Relaxed structures from a DFT study of these cases:
- a Ga vacancy with added H near the interface of amorphous HfO2 on amorphous InGa3Zn2O8
- a Ga vacancy near the interface of amorphous HfO2 on amorphous InGa3Zn2O8

They can include metastable forms and reference structures, such as a clean host or a free molecule. Learned potentials proposed many of the starting structures, and made any amorphous part.

A periodic cell (Ga29Hf40In10O160Zn20, net moment 1 μB), relaxed in r2SCAN:
259
Lattice="11 0 0 0 11 0 0 0 25.96" pbc="T T T"
O 6.347 8.38 0.014
Ga 0.876 4.805 0.271
O 0.663 1.33 0.357
Ga 1.872 9.339 0.602
O 4.388 -0.001 0.667
O 4.569 5.735 0.737
O 0.551 8.077 0.84
O 3.528 8.469 0.924
Zn 4.865 1.905 0.998
O 10.332 5.835 0.988
In 9.735 2.459 1.089
O 7.766 9.964 1.317
Zn 7.358 0.856 1.749
O 1.903 5.548 1.699
O 7.246 5.879 1.714
Zn 7.161 7.995 1.799
In 9.849 9.818 1.856
O 1.107 10.4 1.952
Ga 1.462 1.336 2.089
O 3.221 2.055 2.124
Zn 5.8 4.581 2.11
Ga 4.583 9.816 2.118
O 6.323 2.648 2.173
O 0.657 3.119 2.294
Ga 0.595 6.823 2.301
O 9.096 7.798 2.383
O 9.409 0.884 2.47
In 3.559 6.789 2.508
O 9.008 3.777 2.609
Ga 8.961 5.68 2.568
Zn 2.701 3.862 2.657
O 5.326 8.139 2.859
O 5.876 0.095 3.013
O 1.812 7.943 3.122
O 4.303 4.875 3.348
O 3.428 10.271 3.487
O 10.691 5.855 3.603
Zn 4.205 1.108 3.676
Zn 7.653 2.929 3.699
Ga 0.182 4.09 3.836
Ga 1.591 9.749 3.75
O 1.252 0.901 4.014
O 10.367 9.689 3.991
O 8.229 6.122 4.3
In 10.17 0.833 4.538
Ga 6.855 10.818 4.548
O 1.95 4.114 4.598
In 9.145 7.995 4.59
Ga 5.614 8.04 4.697
O 7.229 9.049 4.712
O 3.521 6.826 4.798
O 8.11 1.171 4.918
O 3.95 2.316 5.087
O 10.339 3.042 5.079
Ga 3.553 4.98 5.138
O 6.814 3.644 5.241
Ga 7.311 5.336 5.648
O 1.636 9.304 5.561
In 2.049 1.858 5.743
O 5.992 6.619 5.738
O 5.947 0.521 5.988
Ga 2.844 8.04 5.962
O 4.624 8.868 6.18
Zn 5.278 2.985 6.294
O 10.885 0.384 6.502
O 9.741 7.913 6.571
Zn 0.029 9.341 6.676
Ga 7.604 1.424 6.797
O 4.197 4.577 6.822
Ga 10.46 3.551 6.861
O 3.036 0.363 7.035
Ga 4.703 10.578 6.955
O 1.129 2.855 7.282
O 7.855 5.481 7.389
Zn 5.91 7.506 7.405
O 2.175 7.351 7.502
O 9.121 2.478 7.608
O 10.44 5.211 7.572
O 8.366 10.89 7.608
O 6.503 2.519 7.836
Ga 9.123 6.788 8.002
Ga 9.993 0.748 8.083
Zn 0.967 6.018 8.243
O 7.464 8.117 8.436
Ga 2.203 10.599 8.492
O 5.642 10.707 8.546
O 0.543 9.822 8.57
Ga 4.303 4.742 8.738
Zn 1.921 2.627 8.942
O 4.777 6.913 8.852
Ga 7.373 9.945 8.944
In 7.762 3.995 8.979
O 3.508 9.375 8.995
O 3.925 2.919 9.125
Ga 3.064 7.518 9.13
Zn 5.475 1.653 9.212
O 10.554 7.261 9.271
O 2.571 5.477 9.362
O 5.92 4.778 9.66
O 2.347 0.805 9.826
O 10.45 1.036 9.793
O 8.368 5.934 9.888
Ga 0.275 8.812 10.11
O 7.851 0.259 10.221
In 6.483 6.87 10.172
Ga 4.616 10.099 10.33
O 1.874 7.801 10.5
O 6.267 9.177 10.628
O 8.533 3.138 10.743
O 1.5 3.155 10.721
O 4.993 0.855 10.939
O 9.277 8.792 10.906
Zn 0.945 0.667 11.11
Ga 9.144 1.429 11.089
Ga 1.984 4.878 11.1
In 3.476 2.322 11.244
In 9.713 6.64 11.225
O 3.655 4.357 11.769
O 0.781 9.629 11.776
Ga 7.169 10.519 11.771
O 0.594 5.814 11.865
O 3.793 9.41 11.935
O 8.841 9.483 12.147
O 6.056 6.732 12.197
Ga 2.259 8.362 12.264
O 10.571 1.118 12.463
Zn 7.928 3.519 12.525
O 2.514 1.182 12.749
O 7.771 1.191 12.67
Ga 4.91 5.333 12.668
O 3.39 6.858 12.798
Zn 5.33 8.373 12.965
O 6.187 3.97 13.099
Zn 10.422 10.163 13.1
O 5.952 10.309 13.203
O 9.62 6.848 13.261
Zn 3.841 10.842 13.254
O 1.047 3.663 13.489
O 9.305 4.195 13.742
Hf 0.034 5.346 13.796
Hf 0.964 1.84 13.941
O 1.85 8.327 14.169
Hf 6.797 0.784 14.437
O 4.433 5.182 14.584
Zn 8.399 6.592 14.708
Hf 3.337 6.866 14.817
O 4.989 1.875 14.873
O 5.08 8.038 14.915
O 0.212 10.637 14.891
O 3.111 10.465 15.007
Hf 5.816 3.793 15.125
O 8.259 10.673 15.142
O 10.322 2.136 15.201
O 1.583 5.747 15.172
O 7.539 2.501 15.279
O 2.209 1.998 15.67
O 7.306 5.154 15.654
O 10.037 5.668 15.697
Hf 9.109 3.761 15.776
O 5.641 10.559 15.838
Hf 1.57 9.393 15.907
Hf 9.702 0.485 16.098
O 7.973 7.847 16.086
Hf 3.954 0.754 16.3
Hf 6.188 8.662 16.561
O 2.785 7.773 16.653
O 0.031 7.96 16.653
O 10.972 3.822 17.023
Hf 0.636 6.054 16.954
O 5.48 3.868 17.151
Hf 1.778 2.963 17.349
O 5.458 6.958 17.483
O 10.347 10.201 17.513
O 2.531 10.504 17.481
O 5.665 0.925 17.611
O 8.439 4.1 17.698
Hf 9.213 8.353 17.699
O 9.368 1.618 17.808
Hf 6.86 5.444 17.82
O 2.188 4.884 17.928
O 7.627 9.649 17.891
O 3.441 1.998 18.04
O 5.124 9.351 18.28
Hf 3.723 7.883 18.488
O 0.894 1.669 18.578
O 8.248 6.743 18.628
O 10.741 5.648 18.835
Hf 5.281 2.741 18.856
Hf 10.012 3.494 18.874
O 1.687 7.486 19.036
Hf 10.071 0.301 19.215
Hf 6.418 10.767 19.267
Hf 2.659 0.405 19.363
O 6.186 4.584 19.544
O 10.14 8.326 19.542
O 6.93 1.947 19.743
O 3.853 6.267 19.67
Hf 1.756 5.57 19.902
O 4.609 0.834 20.009
O 3.172 9.379 20.059
O 0.808 10.639 20.074
O 8.385 10.701 20.144
O 0.766 3.804 20.223
O 8.886 4.424 20.264
O 9.866 1.975 20.432
Hf 9.462 6.425 20.407
O 4.207 3.367 20.476
Hf 0.971 8.674 20.561
O 6.159 9.719 21.035
O 2.325 1.567 21.129
Hf 7.541 3.224 21.231
Hf 4.733 5.244 21.258
O 0.406 6.686 21.26
O 8.059 7.635 21.286
Hf 0.527 2.272 21.532
O 2.638 5.509 21.741
Hf 8.152 9.57 21.838
Hf 4.354 9.002 21.887
O 10.319 9.425 21.943
Hf 4.181 1.957 22.038
O 6.636 4.854 22.05
O 5.29 7.143 22
O 2.312 8.343 22.162
O 9.151 5.691 22.435
O 6.199 2.094 22.473
O 4.165 10.919 22.526
O 8.665 2.832 22.9
O 4.231 3.94 22.945
Hf 7.276 6.638 22.942
O 0.462 3.479 23.102
Hf 1.646 6.669 23.104
O 0.456 0.912 23.233
O 7.292 8.643 23.528
O 8.724 10.736 23.494
Hf 10.71 10.115 23.76
Hf 9.639 4.384 23.877
O 3.183 1.687 24.038
O 0.362 8.155 23.966
O 4.339 8.899 24.01
Hf 7.126 2.171 24.376
O 3.152 6.344 24.402
O 0.344 5.752 24.545
O 5.841 5.95 24.476
O 6.107 0.279 24.635
Hf 3.953 10.833 24.581
Hf 1.28 2.19 24.656
O 8.556 6.464 24.716
Hf 4.168 4.474 24.834
O 1.973 10.243 24.978
O 8.052 3.878 25.089
Hf 7.546 9.954 25.163
O 5.461 2.981 25.393
Hf 10.234 7.328 25.412
Hf 4.693 7.446 25.378
O 10.68 3.485 25.515
O 2.347 3.817 25.497
O 9.643 9.382 25.501
Zn 7.24 5.454 25.826
O 8.221 1.256 25.873

A periodic cell (Ga29Hf40In10O160Zn20, charge -1), relaxed in r2SCAN:
259
Lattice="11 0 0 0 11 0 0 0 25.96" pbc="T T T"
O 6.357 8.389 0.032
Ga 0.894 4.847 0.234
O 0.685 1.344 0.383
Ga 1.913 9.354 0.603
O 4.615 5.763 0.736
O 4.43 10.994 0.697
O 0.551 8.132 0.906
O 3.554 8.47 0.948
Zn 4.899 1.899 0.977
O 10.365 5.859 1.004
In 9.778 2.468 1.116
O 7.807 9.968 1.327
O 1.933 5.58 1.674
O 7.293 5.874 1.722
Zn 7.409 0.858 1.771
Zn 7.182 8.005 1.801
In 9.895 9.822 1.855
Zn 5.854 4.554 2.023
O 1.178 10.406 1.979
Ga 1.51 1.332 2.093
O 3.262 2.061 2.129
Ga 4.647 9.818 2.148
O 6.343 2.628 2.228
O 0.7 3.117 2.325
Ga 0.647 6.838 2.325
O 9.113 7.8 2.387
O 9.463 0.877 2.493
In 3.636 6.78 2.471
Zn 2.692 3.884 2.551
Ga 8.994 5.67 2.582
O 9.041 3.767 2.668
O 5.39 8.129 2.885
O 5.95 0.087 3.032
O 4.345 4.804 3.248
O 1.887 7.916 3.198
O 3.509 10.329 3.51
O 10.729 5.854 3.609
Zn 4.346 1.19 3.65
Zn 7.637 2.967 3.764
Ga 1.699 9.769 3.751
Ga 0.211 4.09 3.853
O 1.299 0.896 4.03
O 10.414 9.692 4.02
O 8.267 6.102 4.343
In 10.199 0.832 4.547
In 9.15 8.002 4.542
O 1.994 4.13 4.598
Ga 6.875 10.763 4.587
O 3.765 6.764 4.738
Ga 5.662 7.888 4.742
O 7.245 8.994 4.748
O 8.131 1.129 4.974
O 4.077 2.462 5.048
Ga 3.72 4.833 5.028
O 10.415 2.987 5.085
O 6.856 3.702 5.338
O 1.772 9.315 5.562
In 2.164 1.908 5.653
Ga 7.485 5.342 5.806
O 6.134 6.573 5.925
Ga 2.911 7.951 5.853
O 5.933 0.492 5.992
O 4.654 8.815 6.168
Zn 5.344 2.976 6.419
O 9.909 7.896 6.447
O 10.891 0.411 6.54
Zn 0.087 9.399 6.52
Ga 7.62 1.308 6.85
Ga 10.539 3.423 6.875
O 3.999 4.523 6.866
O 3.057 0.427 7
Ga 4.691 10.529 6.962
O 1.347 2.948 7.251
O 10.941 5.16 7.255
O 2.244 7.063 7.279
Zn 1.864 5.108 7.431
O 8.329 5.37 7.478
Zn 5.816 7.593 7.505
O 9.234 2.418 7.687
Ga 9.782 6.566 7.705
O 8.345 10.779 7.671
O 6.598 2.476 7.854
Ga 9.965 0.598 8.158
Ga 2.162 10.575 8.392
O 0.511 9.77 8.465
O 5.58 10.613 8.55
O 7.316 8.061 8.571
Zn 2.266 2.487 8.839
Ga 4.432 4.709 8.847
O 3.411 9.271 8.815
O 4.73 6.804 8.904
Ga 2.986 7.341 8.963
In 7.932 3.93 9.068
Ga 7.353 9.837 9.121
O 4.159 2.837 9.209
Zn 5.757 1.48 9.335
O 2.629 5.285 9.282
O 10.316 7.244 9.324
O 6.115 4.806 9.513
O 2.279 0.709 9.791
O 10.227 0.774 9.915
Ga 0.352 8.663 9.92
O 7.492 0.463 10.138
In 6.546 6.872 10.233
O 1.898 7.693 10.347
Ga 4.391 9.973 10.287
O 1.518 3.076 10.568
O 8.813 8.969 10.736
O 6.057 9.184 10.701
O 8.565 3.029 10.797
O 8.23 5.666 10.758
O 4.91 0.704 10.983
Zn 0.787 1.256 10.969
Ga 1.894 4.833 11.025
Ga 8.933 1.287 11.262
In 3.554 2.29 11.3
In 9.665 6.991 11.359
O 3.6 4.335 11.694
Ga 6.73 10.717 11.719
O 0.549 5.803 11.823
O 0.369 8.956 11.781
O 3.523 9.354 11.891
O 8.582 9.79 11.947
Zn 7.933 4.2 12.235
O 5.831 6.771 12.171
Ga 2.089 8.161 12.237
O 10.553 1.041 12.486
O 7.604 1.11 12.699
O 2.468 1.21 12.723
Ga 4.779 5.341 12.693
O 3.188 6.73 12.818
O 6.171 4.057 13.045
Zn 5.229 8.415 12.962
Zn 10.32 10.098 12.967
O 5.69 10.351 13.23
Zn 3.663 10.747 13.267
O 0.953 3.607 13.429
O 9.706 7.019 13.393
O 9.245 4.314 13.72
Hf 0.023 5.349 13.769
Hf 0.944 1.795 13.99
O 1.827 8.332 14.21
Hf 6.687 0.735 14.5
O 4.346 5.142 14.586
Zn 8.434 6.634 14.764
Hf 3.282 6.863 14.846
O 4.934 1.912 14.934
O 5.014 7.969 14.896
O 0.126 10.63 14.86
O 2.983 10.537 15.046
Hf 5.811 3.807 15.08
O 10.254 2.152 15.17
O 1.539 5.7 15.183
O 8.187 10.639 15.17
O 7.495 2.486 15.289
O 7.279 5.183 15.624
O 2.151 2.019 15.694
Hf 9.051 3.772 15.738
O 10.014 5.664 15.709
O 5.556 10.525 15.78
Hf 1.502 9.419 15.912
Hf 9.636 0.496 16.069
O 7.915 7.86 16.125
Hf 4.005 0.724 16.357
Hf 6.134 8.753 16.518
O 2.705 7.768 16.672
O 10.96 7.967 16.67
Hf 0.594 6.07 16.943
O 10.947 3.823 17.028
O 5.46 3.946 17.121
Hf 1.761 2.984 17.365
O 5.409 7.042 17.497
O 10.323 10.238 17.502
O 2.504 10.493 17.536
O 5.708 1.092 17.718
O 8.405 4.143 17.68
Hf 9.162 8.391 17.712
O 9.345 1.647 17.8
Hf 6.814 5.517 17.777
O 2.162 4.909 17.947
O 7.587 9.695 17.9
O 3.418 2.012 18.063
O 5.068 9.459 18.249
Hf 3.689 7.96 18.474
O 0.872 1.703 18.623
O 8.233 6.777 18.645
Hf 5.28 2.795 18.821
O 10.726 5.677 18.843
Hf 9.965 3.529 18.851
O 1.661 7.537 19.063
Hf 10.066 0.348 19.2
Hf 6.395 10.866 19.222
Hf 2.647 0.441 19.387
O 6.134 4.699 19.512
O 10.118 8.363 19.555
O 3.828 6.349 19.674
O 6.91 2.03 19.82
Hf 1.743 5.613 19.896
O 4.569 0.881 20.093
O 3.168 9.42 20.091
O 0.785 10.677 20.104
O 8.379 10.753 20.144
O 0.739 3.853 20.253
O 8.858 4.469 20.258
O 9.829 2.022 20.436
Hf 9.449 6.457 20.395
O 4.188 3.41 20.47
Hf 0.948 8.711 20.572
O 6.149 9.76 21.031
O 2.301 1.6 21.177
Hf 4.744 5.279 21.2
Hf 7.572 3.25 21.268
O 0.389 6.722 21.283
O 8.055 7.669 21.298
Hf 0.506 2.317 21.522
O 2.639 5.545 21.737
Hf 8.117 9.611 21.819
Hf 4.363 9.042 21.871
Hf 4.195 1.978 22
O 6.635 4.888 22.036
O 5.292 7.177 22.009
O 10.295 9.441 21.961
O 2.305 8.383 22.18
O 6.21 2.136 22.532
O 9.136 5.7 22.452
O 4.177 10.948 22.556
O 8.701 2.829 22.934
O 4.24 3.97 22.934
Hf 7.267 6.667 22.93
O 0.476 3.497 23.125
Hf 1.659 6.706 23.086
O 0.447 0.933 23.26
O 7.264 8.678 23.529
O 8.705 10.763 23.506
Hf 10.689 10.142 23.753
Hf 9.663 4.404 23.877
O 0.385 8.195 24.003
O 4.346 8.929 24.021
O 3.203 1.719 24.077
Hf 7.155 2.202 24.397
O 3.153 6.36 24.419
O 0.349 5.785 24.545
O 5.849 5.973 24.472
Hf 3.981 10.867 24.59
O 6.135 0.314 24.684
Hf 1.296 2.197 24.66
O 8.566 6.557 24.731
Hf 4.178 4.489 24.802
O 2.014 10.28 25.007
O 8.061 3.938 25.079
Hf 7.553 9.955 25.163
O 5.489 3.026 25.433
Hf 10.252 7.36 25.431
Hf 4.704 7.469 25.355
O 10.697 3.508 25.538
O 2.363 3.838 25.511
O 9.655 9.412 25.515
Zn 7.264 5.522 25.812
O 8.256 1.316 25.92

A periodic cell (Ga29Hf40In10O160Zn20, charge -3), relaxed in r2SCAN:
259
Lattice="11 0 0 0 11 0 0 0 25.96" pbc="T T T"
O 6.338 8.441 0.084
O 1.243 1.3 0.249
Ga 1.864 9.27 0.469
Ga 0.827 4.402 0.639
O 4.493 5.819 0.58
O 4.303 10.984 0.635
O 0.618 7.923 0.757
O 3.524 8.45 0.848
In 9.274 2.507 0.94
Zn 4.686 1.922 0.997
O 10.366 5.671 0.967
O 7.783 10.062 1.432
O 1.969 5.443 1.749
In 9.881 9.837 1.721
O 7.143 5.757 1.801
Zn 7.1 7.947 1.849
Zn 7.094 0.8 1.923
O 1.131 10.245 1.869
O 10.171 0.968 2.15
Ga 1.189 1.284 2.078
O 6.229 2.492 2.053
Ga 4.487 9.733 2.072
Ga 0.632 6.699 2.228
O 9.064 7.688 2.202
O 3.15 1.967 2.301
O 0.707 3.236 2.257
In 3.616 6.696 2.344
Ga 8.933 5.619 2.503
O 8.902 3.726 2.569
Zn 6.111 4.299 2.747
Zn 2.777 3.787 2.762
O 5.26 8.03 2.844
O 1.843 7.736 3.112
O 5.671 10.925 3.091
O 4.33 4.907 3.416
O 3.325 10.044 3.482
O 10.657 5.815 3.555
Ga 1.532 9.505 3.628
Zn 3.972 0.897 3.703
O 10.37 9.572 3.829
Ga 0.252 4.097 3.903
O 1.22 0.811 4.036
O 8.146 0.903 4.021
Zn 8.168 2.856 4.127
O 8.238 6.006 4.281
In 10.16 0.659 4.427
In 9.149 7.889 4.408
Ga 6.899 10.617 4.448
O 7.215 8.825 4.484
O 1.989 4.185 4.6
Ga 5.502 7.908 4.711
O 6.591 3.748 4.782
O 10.181 2.943 4.949
O 3.591 6.964 4.958
Ga 3.499 5.135 5.156
O 1.567 9.264 5.495
O 3.994 1.324 5.602
Ga 7.266 5.257 5.625
O 6.069 6.603 5.864
In 1.845 0.967 6.013
O 6.387 0.092 6.09
Zn 5.254 2.829 6.064
Ga 2.91 8.214 6.141
O 4.7 8.924 6.223
O 9.775 7.855 6.357
O 10.711 0.214 6.523
O 4.216 4.431 6.687
Ga 10.583 3.345 6.778
Zn 0.056 9.221 6.751
Ga 4.63 10.79 6.752
O 10.841 5.125 6.92
O 1.229 2.56 7.153
O 8.187 5.04 7.21
O 2.831 10.711 7.325
O 6.524 2.441 7.4
Zn 5.914 7.629 7.479
Ga 9.328 6.493 7.55
O 2.244 7.574 7.72
Ga 7.026 0.664 7.806
O 9.393 2.352 7.754
Zn 1.127 5.934 8.039
O 8.43 10.428 8.116
Ga 9.935 0.605 8.275
O 7.68 7.508 8.368
O 5.38 10.978 8.43
Ga 4.379 4.705 8.591
O 0.458 9.696 8.682
In 7.818 3.513 8.758
O 4.742 6.727 8.75
Zn 1.947 2.439 8.866
O 10.559 6.793 8.881
Ga 2.264 10.21 8.985
O 3.817 2.964 9.083
Ga 7.992 9.095 9.348
Zn 5.313 1.817 9.365
O 6.087 4.591 9.414
O 2.591 5.507 9.386
Ga 3.106 7.427 9.447
O 7.259 1.506 9.572
O 3.619 9.214 9.712
Ga 10.98 8.286 9.834
O 2.028 0.706 9.977
O 9.938 0.763 10.104
In 6.419 6.585 10.174
O 6.429 8.906 10.264
O 1.397 3.078 10.599
O 8.872 3.309 10.619
O 9.313 8.626 10.58
O 1.573 7.83 10.651
Ga 5.021 10.049 10.721
O 4.882 0.874 11.012
Ga 1.974 4.84 11.044
Ga 8.29 1.349 11.093
Zn 0.521 0.331 11.163
O 8.14 5.993 11.152
In 3.228 2.026 11.381
O 0.299 5.264 11.591
O 3.541 4.11 11.734
O 5.001 6.813 11.739
In 10.591 3.257 11.762
Ga 8.956 7.386 11.988
O 0.291 9.705 12.149
Zn 7.93 4.239 12.189
O 7.973 10.853 12.231
Ga 1.186 8.129 12.542
O 4.782 9.585 12.493
O 7.571 2.266 12.602
Ga 4.673 5.241 12.556
O 10.738 1.366 12.698
O 2.598 0.868 12.979
O 2.197 6.503 12.981
O 10.508 7.283 13.03
Zn 9.694 10.367 12.984
O 6.248 4.497 13.051
Zn 5.881 8.136 13.073
O 7.765 7.815 13.317
O 1.178 3.599 13.433
O 9.526 4.353 13.571
Hf 0.362 5.461 13.714
Zn 3.473 10.218 13.659
Hf 7.205 0.887 13.992
Hf 1.229 1.742 14.159
O 2.048 8.706 14.205
O 4.25 5.256 14.448
O 5.423 2.092 14.661
O 8.747 10.717 14.717
Zn 8.422 6.793 14.792
Hf 3.186 6.978 14.782
O 4.974 7.981 14.89
Hf 5.78 4.062 14.975
O 0.471 0.044 15.262
O 8.141 2.196 15.344
O 5.953 10.673 15.331
O 1.645 5.674 15.36
O 10.75 2.437 15.478
O 7.378 5.17 15.515
O 10.106 5.892 15.505
O 2.665 2.302 15.582
O 3.247 10.565 15.577
Hf 9.247 3.958 15.715
Hf 9.684 0.835 16.068
Hf 4.489 1.029 16.124
Hf 1.466 9.546 16.155
O 7.785 7.836 16.282
Hf 6.058 8.925 16.456
O 2.611 7.702 16.65
O 10.902 8.126 16.689
O 5.455 4.014 16.997
Hf 0.656 6.25 17.027
O 10.985 4.134 17.087
Hf 1.787 3.062 17.219
O 5.359 7.215 17.541
O 10.05 10.402 17.513
O 5.866 1.24 17.625
O 8.457 4.343 17.587
Hf 6.823 5.703 17.735
Hf 9.077 8.53 17.753
O 9.378 1.855 17.896
O 7.443 9.777 17.889
O 2.124 10.109 17.916
O 3.458 1.996 17.96
O 2.206 4.899 18.022
O 4.892 9.737 18.01
O 0.942 1.749 18.48
Hf 3.6 8.129 18.453
O 8.186 6.882 18.711
Hf 5.274 2.922 18.771
Hf 9.961 3.671 18.856
O 10.7 5.808 18.869
O 1.588 7.563 19.011
Hf 10.015 0.449 19.236
Hf 6.358 10.984 19.242
Hf 2.63 0.521 19.327
O 6.024 4.866 19.365
O 10.076 8.475 19.547
O 3.777 6.549 19.739
O 6.882 2.143 19.796
Hf 1.716 5.663 19.91
O 4.587 0.941 20.009
O 3.173 9.477 20.122
O 0.673 3.902 20.231
O 8.764 4.551 20.198
O 0.721 10.838 20.189
O 8.325 10.826 20.154
O 4.195 3.478 20.421
Hf 9.419 6.507 20.422
O 9.762 2.124 20.478
Hf 0.916 8.805 20.543
O 6.117 9.762 20.979
O 2.313 1.684 21.088
Hf 4.702 5.354 21.18
Hf 7.61 3.265 21.307
O 0.35 6.798 21.256
O 8.041 7.692 21.331
Hf 0.487 2.326 21.498
O 2.581 5.544 21.727
Hf 8.086 9.625 21.836
Hf 4.318 9.044 21.859
O 10.268 9.469 21.931
Hf 4.175 2.031 21.968
O 6.603 4.894 21.955
O 5.294 7.188 22.051
O 2.234 8.409 22.154
O 9.081 5.648 22.441
O 6.182 2.126 22.477
O 4.131 10.965 22.482
O 4.219 4.019 22.898
O 8.577 2.862 23.037
Hf 7.261 6.639 22.956
O 0.36 3.516 23.058
Hf 1.567 6.705 23.082
O 0.425 0.925 23.197
O 8.695 10.735 23.506
O 7.301 8.645 23.576
Hf 10.692 10.118 23.743
O 3.193 1.743 23.934
O 0.252 8.146 23.947
Hf 9.622 4.415 23.97
O 4.337 8.967 23.978
O 3.138 6.43 24.312
Hf 6.986 2.164 24.396
O 0.218 5.742 24.424
O 5.865 5.944 24.452
Hf 3.881 10.873 24.532
O 6.04 0.271 24.591
Hf 1.315 2.223 24.569
Hf 4.081 4.54 24.802
O 8.51 6.318 24.781
O 1.919 10.12 24.821
Hf 7.526 10.007 25.206
O 8.077 3.75 25.345
Hf 4.725 7.48 25.283
O 5.355 3.005 25.352
Hf 10.212 7.239 25.409
O 10.662 3.3 25.544
O 2.288 3.877 25.466
O 9.624 9.368 25.53
O 8.103 1.114 25.811
Zn 7.077 5.333 25.913
